Relaxed structures: FrMnCl3

In FrMnCl3, a fraction x of the Cl atoms was replaced by Br. Every composition used one cell of 10 atoms with 6 of these sites, and the atoms and the lattice relaxed.

FrMnCl3 (P63/mmc), spin-polarized, not the ground state, relaxed in PBEsol:
{"group": "P6_3/mmc", "cell": {"a": 7.307, "c": 6.151}, "sites": [["Cl", "6h", 0.1563, 0.3127, 0.75], ["Fr", "2c", "1/3", "2/3", 0.25], ["Mn", "2a", 0, 0, 0]]}

FrMnCl3 (P63/mmc), spin-polarized, not the ground state, relaxed in r2SCAN:
{"group": "P6_3/mmc", "cell": {"a": 7.434, "c": 6.253}, "sites": [["Cl", "6h", 0.1553, 0.3106, 0.75], ["Fr", "2c", "1/3", "2/3", 0.25], ["Mn", "2a", 0, 0, 0]]}

FrMnCl3 (P63/mmc), spin-polarized, not the ground state, relaxed in r2SCAN+rVV10:
{"group": "P6_3/mmc", "cell": {"a": 7.303, "c": 6.184}, "sites": [["Cl", "6h", 0.1583, 0.3165, 0.75], ["Fr", "2c", "1/3", "2/3", 0.25], ["Mn", "2a", 0, 0, 0]]}

Fr2Mn2BrCl5 (Amm2), spin-polarized, not the ground state, relaxed in PBEsol:
{"group": "Amm2", "cell": {"a": 6.198, "b": 7.385, "c": 12.751}, "sites": [["Br", "2b", 0.5, 0, 0.1672], ["Cl", "2a", 0, 0, 0.8422], ["Cl", "4d", 0, 0.2321, 0.0746], ["Cl", "4e", 0.5, 0.2309, 0.923], ["Fr", "2a", 0, 0, 0.3345], ["Fr", "2b", 0.5, 0, 0.6661], ["Mn", "4c", 0.2483, 0, 0.9974]]}

Fr2Mn2BrCl5 (Amm2), spin-polarized, not the ground state, relaxed in r2SCAN:
{"group": "Amm2", "cell": {"a": 6.304, "b": 7.517, "c": 12.983}, "sites": [["Br", "2b", 0.5, 0, 0.166], ["Cl", "2a", 0, 0, 0.8433], ["Cl", "4d", 0, 0.2308, 0.074], ["Cl", "4e", 0.5, 0.2292, 0.9235], ["Fr", "2a", 0, 0, 0.3348], ["Fr", "2b", 0.5, 0, 0.6659], ["Mn", "4c", 0.2482, 0, 0.9975]]}

Fr2Mn2BrCl5 (Amm2), spin-polarized, not the ground state, relaxed in r2SCAN+rVV10:
{"group": "Amm2", "cell": {"a": 6.234, "b": 7.384, "c": 12.748}, "sites": [["Br", "2b", 0.5, 0, 0.1685], ["Cl", "2a", 0, 0, 0.8403], ["Cl", "4d", 0, 0.2351, 0.0759], ["Cl", "4e", 0.5, 0.2338, 0.9219], ["Fr", "2a", 0, 0, 0.3348], ["Fr", "2b", 0.5, 0, 0.6657], ["Mn", "4c", 0.2482, 0, 0.9975]]}

FrMnBr2Cl (Cmcm), spin-polarized, not the ground state, relaxed in PBEsol:
{"group": "Cmcm", "cell": {"a": 7.542, "b": 13.062, "c": 6.329}, "sites": [["Br", "8g", 0.2435, 0.0849, 0.75], ["Cl", "4c", 0, 0.1467, 0.25], ["Fr", "4c", 0, 0.3336, 0.75], ["Mn", "4a", 0, 0, 0]]}

FrMnBr2Cl (Cmcm), spin-polarized, not the ground state, relaxed in r2SCAN:
{"group": "Cmcm", "cell": {"a": 7.703, "b": 13.291, "c": 6.449}, "sites": [["Br", "8g", 0.2411, 0.0847, 0.75], ["Cl", "4c", 0, 0.1455, 0.25], ["Fr", "4c", 0, 0.3347, 0.75], ["Mn", "4a", 0, 0, 0]]}

FrMnBr2Cl (Cmcm), spin-polarized, not the ground state, relaxed in r2SCAN+rVV10:
{"group": "Cmcm", "cell": {"a": 7.565, "b": 13.044, "c": 6.371}, "sites": [["Br", "8g", 0.2454, 0.0857, 0.75], ["Cl", "4c", 0, 0.1492, 0.25], ["Fr", "4c", 0, 0.3339, 0.75], ["Mn", "4a", 0, 0, 0]]}

Fr2Mn2Br5Cl (Amm2), spin-polarized, not the ground state, relaxed in PBEsol:
{"group": "Amm2", "cell": {"a": 6.372, "b": 7.586, "c": 13.135}, "sites": [["Br", "2b", 0.5, 0, 0.8416], ["Br", "4d", 0, 0.2429, 0.9186], ["Br", "4e", 0.5, 0.2409, 0.0836], ["Cl", "2a", 0, 0, 0.1483], ["Fr", "2a", 0, 0, 0.6669], ["Fr", "2b", 0.5, 0, 0.3343], ["Mn", "4c", 0.2481, 0, 0.0022]]}

Fr2Mn2Br5Cl (Amm2), spin-polarized, not the ground state, relaxed in r2SCAN:
{"group": "Amm2", "cell": {"a": 6.496, "b": 7.74, "c": 13.392}, "sites": [["Br", "2a", 0, 0, 0.1571], ["Br", "4d", 0, 0.2386, 0.9169], ["Br", "4e", 0.5, 0.2408, 0.0808], ["Cl", "2b", 0.5, 0, 0.853], ["Fr", "2a", 0, 0, 0.6657], ["Fr", "2b", 0.5, 0, 0.3331], ["Mn", "4c", 0.2519, 0, 0.9978]]}

Fr2Mn2Br5Cl (Amm2), spin-polarized, not the ground state, relaxed in r2SCAN+rVV10:
{"group": "Amm2", "cell": {"a": 6.415, "b": 7.601, "c": 13.147}, "sites": [["Br", "2a", 0, 0, 0.16], ["Br", "4d", 0, 0.2432, 0.9158], ["Br", "4e", 0.5, 0.2451, 0.0822], ["Cl", "2b", 0.5, 0, 0.8494], ["Fr", "2a", 0, 0, 0.6663], ["Fr", "2b", 0.5, 0, 0.333], ["Mn", "4c", 0.2519, 0, 0.9977]]}
